Relaxed surfaces of Rb4Hf4Ge3O16 (Pba2)

Miller indices refer to the conventional cell with roughly a = 11.6 Å, b = 11.6 Å, c = 8.3 Å. A slab's termination, or an adsorbate's site, needn't be the most stable one. Unless it was free, the lattice is the bulk crystal's, which may come from another functional.

A (110) slab (12 Ge, 16 Hf, 64 O and 16 Rb atoms), relaxed in r2SCAN with the first 52 atoms held:
108
Lattice="8.2602 0 0 0 16.3362 0 0 0 31.532" pbc="T T F"
Rb 6.958 3.111 12.212
O 0.924 1.369 12.706
O 7.382 6.127 12.654
O 1.049 8.335 13.019
O 7.011 15.829 13.008
Rb 6.958 10.38 13.09
Rb 3.631 16.154 13.395
Ge 8.246 0.423 13.848
Ge 8.246 7.173 13.78
Rb 3.631 7.777 14.233
Rb 6.958 13.551 14.539
O 7.011 8.103 14.621
O 1.049 15.597 14.61
O 0.924 6.226 14.923
O 7.382 1.468 14.974
Rb 6.958 4.485 15.416
O 7.382 10.752 16.116
O 0.924 13.017 16.268
Hf 7.111 8.743 16.565
Hf 1.188 15.045 16.568
O 5.084 8.703 16.728
O 3.21 15.048 16.725
O 0.96 8.552 16.797
O 7.307 15.225 16.763
O 5.084 0.808 17.008
Hf 7.111 0.973 16.971
Hf 1.188 6.479 16.957
O 3.21 6.636 16.963
O 7.307 6.67 17.141
O 0.96 0.736 17.157
Ge 8.246 11.853 17.187
O 1.049 4.508 17.463
O 7.011 2.901 17.658
Rb 3.631 12.292 17.802
Ge 4.161 7.786 17.897
Ge 4.161 15.955 17.897
Rb 3.631 3.281 17.992
O 7.011 12.672 18.137
O 1.049 11.065 18.331
Ge 8.246 3.72 18.607
O 0.96 14.837 18.637
O 7.307 8.903 18.653
O 3.21 8.937 18.831
Hf 1.188 9.094 18.837
Hf 7.111 14.6 18.823
O 5.084 14.764 18.786
O 7.307 0.348 19.031
O 0.96 7.02 18.997
O 3.21 0.525 19.069
O 5.084 6.87 19.066
Hf 1.188 0.527 19.226
Hf 7.111 6.829 19.229
O 7.465 2.7 7.991
O 1.006 5.033 8.067
O 5.22 0.688 8.503
O 3.124 7.103 8.516
Hf 7.222 0.796 8.579
Hf 1.114 6.988 8.579
O 7.31 7.229 8.604
O 1.053 0.56 8.685
O 5.089 9.173 8.841
O 3.238 14.951 8.791
O 7.443 15.066 8.931
Ge 0.049 3.878 8.954
Rb 3.947 4.217 8.969
O 0.907 9.051 8.954
Hf 7.085 9.244 9.056
Hf 1.251 14.86 9.074
O 7.095 11.249 9.288
O 1.217 12.858 9.286
Rb 4.171 12.091 9.383
Ge 4.221 16.137 9.616
Ge 4.126 7.965 9.659
O 7.082 4.664 9.953
O 1.123 3.108 10.124
Ge 0.03 12.059 10.282
O 7.365 0.95 10.511
O 0.944 6.829 10.5
O 5.07 6.752 10.512
O 3.29 0.947 10.59
Hf 1.312 1.219 10.728
Hf 7.043 6.521 10.708
O 5.142 15.218 10.8
O 7.271 8.67 10.91
O 3.211 8.834 10.882
O 1.021 15.395 10.93
Hf 1.25 8.916 11.122
Hf 7.102 15.161 11.124
O 0.852 10.878 11.288
O 7.396 13.171 11.331
O 0.955 2.588 19.53
O 7.397 4.82 19.642
Rb 7.348 11.38 20.717
O 7.295 14.183 20.729
O 1.074 9.39 20.784
O 1.004 16.264 21.117
O 7.335 7.356 21.15
Rb 6.871 1.638 21.497
Rb 3.822 8.231 21.585
Rb 3.532 14.929 21.618
Rb 0.835 5.187 21.878
Ge 0.022 14.985 22.034
Ge 0.176 8.479 22.09
O 1.151 13.826 22.628
O 1.408 7.527 22.835
O 7.521 9.677 22.916
O 7.134 15.836 22.982
Rb 0.584 11.67 24.115

A (110) slab (12 Ge, 16 Hf, 64 O and 16 Rb atoms), relaxed in r2SCAN with the first 50 atoms held:
108
Lattice="8.2602 0 0 0 16.3362 0 0 0 32.1643" pbc="T T F"
O 7.011 12.672 12.239
O 1.049 11.065 12.434
Ge 8.246 3.72 12.709
O 0.96 14.837 12.739
O 7.307 8.903 12.755
O 3.21 8.937 12.933
Hf 1.188 9.094 12.939
Hf 7.111 14.6 12.925
O 5.084 14.764 12.889
O 7.307 0.348 13.133
O 0.96 7.02 13.099
O 3.21 0.525 13.171
O 5.084 6.87 13.168
Hf 1.188 0.527 13.328
Hf 7.111 6.829 13.331
O 0.924 2.555 13.629
O 7.382 4.821 13.78
Rb 6.958 11.088 14.48
O 7.382 14.105 14.922
O 0.924 9.347 14.974
O 7.011 7.47 15.276
O 1.049 16.312 15.287
Rb 6.958 2.022 15.358
Rb 3.631 7.796 15.663
Ge 8.246 15.15 16.048
Ge 8.246 8.4 16.116
Rb 3.631 15.755 16.501
Rb 6.958 5.192 16.807
O 1.049 7.238 16.878
O 7.011 16.08 16.889
O 7.382 9.446 17.242
O 0.924 14.203 17.191
Rb 6.958 12.462 17.684
O 7.382 2.393 18.384
O 0.924 4.659 18.536
Hf 7.111 0.385 18.833
Hf 1.188 6.687 18.836
O 5.084 0.344 18.996
O 3.21 6.689 18.993
O 7.307 6.866 19.031
O 0.96 0.194 19.065
Hf 7.111 8.95 19.239
Hf 1.188 14.457 19.225
O 3.21 14.613 19.231
O 5.084 8.786 19.276
O 0.96 8.713 19.425
O 7.307 14.647 19.409
Ge 8.246 3.494 19.455
O 1.049 12.486 19.731
O 7.011 10.879 19.926
Rb 2.087 8.974 8.6
Rb 5.422 15.406 8.757
O 1.112 15.82 8.809
O 7.821 7.708 8.886
Ge 1.013 1.277 9.087
O 0.61 6.691 9.094
O 7.421 1.456 9.22
Rb 7.034 4.524 9.322
O 7.434 10.639 10.252
O 0.939 12.941 10.333
Hf 1.102 14.931 10.591
Hf 7.145 8.669 10.655
O 5.114 8.628 10.773
O 3.158 14.977 10.862
O 7.287 15.226 10.885
O 1.013 8.562 10.968
O 5.028 0.728 11.058
Hf 7.031 1.009 11.14
Hf 1.177 6.469 11.113
O 3.184 6.613 11.085
O 0.95 0.798 11.19
O 7.306 6.63 11.293
Ge 8.219 11.823 11.271
O 1.037 4.471 11.519
O 6.957 2.929 11.806
Rb 3.659 3.312 11.976
Ge 4.164 7.775 11.979
Rb 3.629 12.282 11.965
Ge 4.1 15.903 12.01
Rb 3.659 3.902 20.189
Ge 4.1 7.647 20.155
Rb 3.629 11.269 20.199
Ge 4.164 15.776 20.185
O 6.957 4.285 20.358
O 1.037 2.743 20.645
O 7.306 0.584 20.871
Ge 8.219 11.727 20.893
Hf 7.031 6.205 21.024
O 0.95 6.416 20.975
O 3.184 0.601 21.079
Hf 1.177 0.745 21.051
O 5.028 6.486 21.106
O 1.013 14.988 21.196
O 7.287 8.324 21.279
O 3.158 8.574 21.303
O 5.114 14.923 21.391
Hf 7.145 14.881 21.509
Hf 1.102 8.62 21.573
O 0.939 10.609 21.831
O 7.434 12.911 21.913
Rb 7.034 2.69 22.842
O 7.421 5.758 22.944
O 0.61 0.523 23.07
Ge 1.013 5.937 23.077
O 7.821 15.843 23.278
O 1.112 7.73 23.355
Rb 5.422 8.144 23.407
Rb 2.087 14.576 23.564

A (001) slab (12 Ge, 16 Hf, 64 O and 16 Rb atoms), relaxed in r2SCAN with the first 46 atoms held:
108
Lattice="11.4157 0 0 0 11.6856 0 0 0 32.4205" pbc="T T F"
O 2.601 2.041 12.175
O 8.309 3.801 12.175
O 3.106 7.884 12.175
O 8.814 9.644 12.175
Hf 1.586 0.278 12.314
Hf 7.294 5.565 12.314
Hf 4.122 6.121 12.314
Hf 9.83 11.407 12.314
O 1.472 0.17 14.336
O 7.18 5.673 14.336
O 4.236 6.013 14.336
O 9.944 11.516 14.336
Rb 8.789 2.554 14.757
Rb 3.081 3.289 14.757
Rb 8.335 8.396 14.757
Rb 2.627 9.132 14.757
Ge 0 0 15.287
Ge 5.708 5.843 15.287
O 11.22 1.473 16.21
O 5.512 4.37 16.21
O 5.903 7.316 16.21
O 0.196 10.213 16.21
Rb 4.082 0.628 18.084
O 9.293 2.516 18.137
O 3.585 3.327 18.137
Rb 9.79 5.215 18.084
Rb 1.626 6.471 18.084
O 7.831 8.359 18.137
O 2.123 9.17 18.137
Rb 7.334 11.058 18.084
Hf 11.132 1.615 18.237
Hf 5.424 4.227 18.237
Hf 5.992 7.458 18.237
Hf 0.284 10.07 18.237
O 1.321 0.27 18.433
O 7.029 5.572 18.433
O 4.387 6.113 18.433
O 10.095 11.415 18.433
O 6.506 2.477 18.508
O 0.798 3.366 18.508
O 10.617 8.32 18.508
O 4.91 9.209 18.508
Ge 8.042 2.438 19.372
Ge 2.334 3.405 19.372
Ge 9.081 8.281 19.372
Ge 3.374 9.248 19.372
O 5.895 4.495 7.963
O 11.228 10.338 7.963
Rb 8.528 4.746 8.128
Rb 8.596 10.588 8.128
Hf 5.461 4.363 9.77
Hf 0.247 10.205 9.77
O 9.345 2.591 9.858
O 3.677 3.38 9.907
O 7.778 8.433 9.858
O 2.03 9.223 9.907
Rb 4.5 0.657 9.995
Rb 1.208 6.5 9.995
O 1.27 0.419 10.211
O 6.55 2.629 10.233
O 4.438 6.262 10.211
O 10.573 8.472 10.233
Hf 11.133 1.777 10.315
O 0.885 3.426 10.282
O 7.023 5.755 10.261
Hf 5.99 7.62 10.315
O 4.823 9.269 10.282
O 10.101 11.597 10.261
Ge 8.056 2.462 11.082
Ge 2.438 3.429 11.11
Ge 9.068 8.305 11.082
Ge 3.27 9.272 11.11
O 8.253 1.062 12.131
O 2.529 4.863 12.142
O 8.87 6.905 12.131
O 3.179 10.706 12.142
O 11.154 1.474 12.242
O 5.479 4.635 12.18
O 5.969 7.317 12.242
O 0.229 10.477 12.18
O 8.187 0.929 20.248
O 8.937 6.772 20.248
O 2.592 2.026 20.409
O 5.458 4.569 20.366
O 2.421 4.85 20.374
O 3.116 7.868 20.409
O 0.25 10.412 20.366
O 3.287 10.693 20.374
Hf 1.684 0.208 20.539
O 8.313 3.758 20.498
Hf 7.366 5.509 20.531
Hf 4.024 6.051 20.539
O 8.811 9.6 20.498
Hf 9.758 11.352 20.531
O 11.159 1.359 20.551
O 5.965 7.202 20.551
O 9.922 0.058 22.547
O 1.377 0.493 22.537
Ge 11.203 1.28 22.49
O 7.202 5.901 22.547
O 4.331 6.335 22.537
Ge 5.92 7.123 22.49
Rb 2.351 3.463 22.957
Rb 3.357 9.306 22.957
O 11.06 2.75 23.292
Rb 8.394 3.21 23.261
O 6.064 8.593 23.292
Rb 8.729 9.053 23.261

A (021) slab (18 Ge, 24 Hf, 96 O and 24 Rb atoms), relaxed in r2SCAN with the first 70 atoms held:
162
Lattice="11.4157 0 0 0 20.2356 0 0 0 30.071" pbc="T T F"
O 8.309 8.087 12.291
O 8.814 18.205 12.291
O 10.095 0.626 12.581
O 7.029 10.744 12.581
O 11.22 3.448 12.72
O 5.903 13.566 12.72
Rb 8.789 5.258 12.764
O 5.456 8.578 12.831
Rb 8.335 15.376 12.764
O 0.252 18.696 12.831
O 1.321 0.939 13.022
O 4.387 11.056 13.022
Rb 4.082 1.43 13.113
O 2.49 8.812 13.1
Rb 1.626 11.548 13.113
O 3.218 18.93 13.1
Rb 3.081 5.683 13.364
Rb 2.627 15.801 13.364
Hf 7.294 8.992 13.811
Hf 9.83 19.11 13.811
Hf 11.132 1.875 14.007
Hf 5.992 11.993 14.007
Hf 4.122 9.313 14.265
Hf 1.586 19.431 14.265
O 9.293 2.477 14.684
O 8.926 9.923 14.671
O 7.831 12.595 14.684
O 8.198 20.041 14.671
O 6.506 2.152 14.867
O 10.617 12.27 14.867
O 5.96 10.099 14.981
O 11.164 20.217 14.981
O 5.512 5.121 15.086
O 7.18 7.404 15.067
O 0.196 15.239 15.086
O 9.944 17.521 15.067
Ge 8.042 1.424 15.334
O 3.585 2.946 15.347
O 4.236 7.6 15.344
Ge 9.081 11.542 15.334
O 2.123 13.063 15.347
O 1.472 17.718 15.344
O 2.601 0.327 15.624
O 0.798 2.665 15.593
O 3.106 10.445 15.624
O 4.91 12.783 15.593
Ge 5.708 6.725 15.755
Ge 0 16.843 15.755
Ge 2.334 1.982 16.124
Hf 5.424 3.384 16.14
Ge 3.374 12.1 16.124
Hf 0.284 13.501 16.14
Rb 9.79 4.079 16.857
Rb 7.334 14.197 16.857
O 8.309 1.344 17.061
O 8.814 11.461 17.061
O 7.029 4 17.351
O 10.095 14.118 17.351
O 5.903 6.822 17.49
Rb 8.335 8.632 17.534
O 11.22 16.94 17.49
Rb 8.789 18.75 17.534
O 5.456 1.835 17.601
O 0.252 11.952 17.601
O 4.387 4.313 17.792
O 1.321 14.431 17.792
O 2.49 2.068 17.87
Rb 1.626 4.804 17.883
O 3.218 12.186 17.87
Rb 4.082 14.922 17.883
O 11.137 5.502 8.067
O 5.986 15.62 8.067
O 2.958 5.439 8.294
O 2.75 15.557 8.294
O 1.209 8.066 8.483
O 4.499 18.184 8.483
O 5.894 0.855 8.731
Rb 8.891 1.408 8.738
Rb 3.153 2.716 8.738
Rb 4.633 7.518 8.68
O 11.229 10.973 8.731
Rb 8.233 11.526 8.738
Rb 2.555 12.833 8.738
Rb 1.075 17.636 8.68
Hf 1.417 6.135 9.17
Hf 4.29 16.253 9.17
Hf 9.8 5.722 9.413
Hf 11.321 9.21 9.399
Hf 7.324 15.839 9.413
Hf 5.802 19.328 9.399
O 7.993 6.645 9.716
O 9.13 16.763 9.716
O 9.299 9.214 9.827
O 7.824 19.332 9.827
O 6.578 9.059 10.134
O 10.546 19.177 10.134
O 0.135 1.782 10.325
O 5.573 11.9 10.325
O 9.769 3.981 10.403
O 1.253 4.386 10.395
O 10.893 6.892 10.381
O 7.355 14.099 10.403
O 4.455 14.504 10.395
O 6.231 17.01 10.381
Ge 8.055 8.206 10.531
Ge 9.068 18.324 10.531
O 3.633 9.553 10.574
O 2.075 19.67 10.574
O 2.433 7 10.853
O 3.275 17.118 10.853
Ge 11.377 3.401 10.968
Ge 5.747 13.519 10.968
O 0.849 9.583 11.112
O 4.859 19.7 11.112
Hf 0.32 0.04 11.356
Ge 2.339 8.652 11.358
Hf 5.388 10.158 11.356
Ge 3.369 18.77 11.358
Rb 7.34 0.766 12.099
Rb 9.783 10.884 12.099
Rb 3.066 8.978 17.998
Rb 2.642 19.095 17.998
Hf 7.339 2.265 18.612
Hf 9.784 12.382 18.612
Hf 5.975 5.234 18.751
Hf 11.148 15.352 18.751
O 10.496 5.741 18.903
O 0.299 8.293 18.935
O 6.628 15.859 18.903
O 5.409 18.411 18.935
Hf 4.155 2.451 19.029
Hf 1.552 12.568 19.029
O 8.894 3.371 19.52
O 8.23 13.488 19.52
O 7.23 0.474 19.6
O 9.894 10.592 19.6
O 5.935 3.334 19.744
O 7.692 5.951 19.685
O 11.189 13.452 19.744
O 9.432 16.069 19.685
Ge 9.171 5.048 19.926
Ge 7.953 15.166 19.926
O 4.397 0.662 20.015
Ge 11.347 9.706 19.978
O 1.31 10.779 20.015
Ge 5.776 19.824 19.978
O 4.672 6.095 20.189
O 1.036 16.213 20.189
O 3.004 3.651 20.33
O 2.704 13.769 20.33
Hf 11.396 6.865 20.378
Hf 5.728 16.983 20.378
O 1.823 6.196 20.647
O 3.885 16.314 20.647
Ge 3.3 5.269 20.809
Ge 2.408 15.387 20.809
O 10.936 8.597 21.344
O 6.188 18.715 21.344
O 9.928 5.77 21.374
O 7.196 15.888 21.374
Rb 8.157 7.897 21.835
Rb 8.966 18.015 21.835
